Relaxed crystal structures

Ca2RhH4 (I4/mmm), relaxed in r2SCAN:
{"group": "I4/mmm", "cell": {"a": 5.065, "c": 7.101}, "sites": [["Ca", "4d", 0, 0.5, 0.25], ["Rh", "2a", 0, 0, 0], ["H", "8h", 0.2344, 0.2344, 0]]}

Ca2RhPdH6 (Fm-3m), relaxed in r2SCAN:
{"group": "Fm-3m", "cell": {"a": 7.352}, "sites": [["Ca", "8c", 0.25, 0.25, 0.25], ["Rh", "4a", 0, 0, 0], ["Pd", "4b", 0.5, 0.5, 0.5], ["H", "24e", 0.2395, 0, 0]]}

Ca4RuRh2H12 (I4/mmm), relaxed in r2SCAN:
{"group": "I4/mmm", "cell": {"a": 7.224, "c": 7.281}, "sites": [["Ca", "8f", 0.25, 0.25, 0.25], ["Ru", "2a", 0, 0, 0], ["Rh", "4c", 0, 0.5, 0], ["H", "4e", 0, 0, 0.2366], ["H", "8i", 0.2478, 0, 0], ["H", "8j", 0.2337, 0.5, 0], ["H", "4d", 0, 0.5, 0.25]]}

Ca2NiRhH6 (Fm-3m), relaxed in r2SCAN:
{"group": "Fm-3m", "cell": {"a": 7.14}, "sites": [["Ca", "8c", 0.25, 0.25, 0.25], ["Rh", "4a", 0, 0, 0], ["Ni", "4b", 0.5, 0.5, 0.5], ["H", "24e", 0.255, 0, 0]]}

Ca2RhCuH6 (Fm-3m), relaxed in r2SCAN:
{"group": "Fm-3m", "cell": {"a": 7.251}, "sites": [["Ca", "8c", 0.25, 0.25, 0.25], ["Rh", "4a", 0, 0, 0], ["Cu", "4b", 0.5, 0.5, 0.5], ["H", "24e", 0.2451, 0, 0]]}

LiCa2RhH6 (Fm-3m), relaxed in r2SCAN:
{"group": "Fm-3m", "cell": {"a": 7.343}, "sites": [["Ca", "8c", 0.25, 0.25, 0.25], ["Rh", "4a", 0, 0, 0], ["Li", "4b", 0.5, 0.5, 0.5], ["H", "24e", 0.2399, 0, 0]]}

Ca3Rh2H9 (P-3m1), relaxed in PBEsol:
{"group": "P-3m1", "cell": {"a": 5.064, "c": 6.22}, "sites": [["Ca", "1a", 0, 0, 0], ["Ca", "2d", "1/3", "2/3", 0.6575], ["Rh", "2d", "1/3", "2/3", 0.1734], ["H", "3e", 0.5, 0, 0], ["H", "6i", 0.17, 0.83, 0.3233]]}

LiCa4Rh3H12 (Im-3m), relaxed in r2SCAN:
{"group": "Im-3m", "cell": {"a": 7.306}, "sites": [["Ca", "8c", 0.25, 0.25, 0.25], ["Rh", "6b", 0, 0.5, 0.5], ["Li", "2a", 0, 0, 0], ["H", "12d", 0.25, 0, 0.5], ["H", "12e", 0.2629, 0, 0]]}

Ca4MgRh3H12 (Im-3m), relaxed in r2SCAN:
{"group": "Im-3m", "cell": {"a": 7.389}, "sites": [["Ca", "8c", 0.25, 0.25, 0.25], ["Rh", "6b", 0, 0.5, 0.5], ["Mg", "2a", 0, 0, 0], ["H", "12d", 0.25, 0, 0.5], ["H", "12e", 0.2651, 0, 0]]}

Ca2CoRhH6 (Fm-3m), relaxed in PBEsol:
{"group": "Fm-3m", "cell": {"a": 7.064}, "sites": [["Ca", "8c", 0.25, 0.25, 0.25], ["Rh", "4a", 0, 0, 0], ["Co", "4b", 0.5, 0.5, 0.5], ["H", "24e", 0.2603, 0, 0]]}

SrCaRhH6 (F-43m), relaxed in PBEsol:
{"group": "F-43m", "cell": {"a": 7.33}, "sites": [["Ca", "4c", 0.25, 0.25, 0.25], ["Sr", "4d", 0.75, 0.75, 0.75], ["Rh", "4a", 0, 0, 0], ["H", "24f", 0.2325, 0, 0]]}

Ca4Rh3CuH12 (Im-3m), relaxed in r2SCAN:
{"group": "Im-3m", "cell": {"a": 7.266}, "sites": [["Ca", "8c", 0.25, 0.25, 0.25], ["Rh", "6b", 0, 0.5, 0.5], ["Cu", "2a", 0, 0, 0], ["H", "12d", 0.25, 0, 0.5], ["H", "12e", 0.2571, 0, 0]]}

Ca2NiRhH5 (P4/mmm), relaxed in PBEsol:
{"group": "P4/mmm", "cell": {"a": 4.981, "c": 3.587}, "sites": [["Ca", "2e", 0, 0.5, 0.5], ["Rh", "1a", 0, 0, 0], ["Ni", "1c", 0.5, 0.5, 0], ["H", "4j", 0.2584, 0.2584, 0], ["H", "1b", 0, 0, 0.5]]}

CaYbRhH6 (F-43m), relaxed in PBEsol:
{"group": "F-43m", "cell": {"a": 7.078}, "sites": [["Ca", "4c", 0.25, 0.25, 0.25], ["Yb", "4d", 0.75, 0.75, 0.75], ["Rh", "4a", 0, 0, 0], ["H", "24f", 0.2422, 0, 0]]}

Ca2RhH5 (P4/mmm), relaxed in r2SCAN:
{"group": "P4/mmm", "cell": {"a": 5.077, "c": 3.637}, "sites": [["Ca", "2e", 0, 0.5, 0.5], ["Rh", "1a", 0, 0, 0], ["H", "4j", 0.2369, 0.2369, 0], ["H", "1b", 0, 0, 0.5]]}

Ca2RhH6 (P4/mmm), relaxed in r2SCAN:
{"group": "P4/mmm", "cell": {"a": 4.99, "c": 3.719}, "sites": [["Ca", "2e", 0, 0.5, 0.5], ["Rh", "1a", 0, 0, 0], ["H", "4j", 0.2358, 0.2358, 0], ["H", "1b", 0, 0, 0.5], ["H", "1d", 0.5, 0.5, 0.5]]}
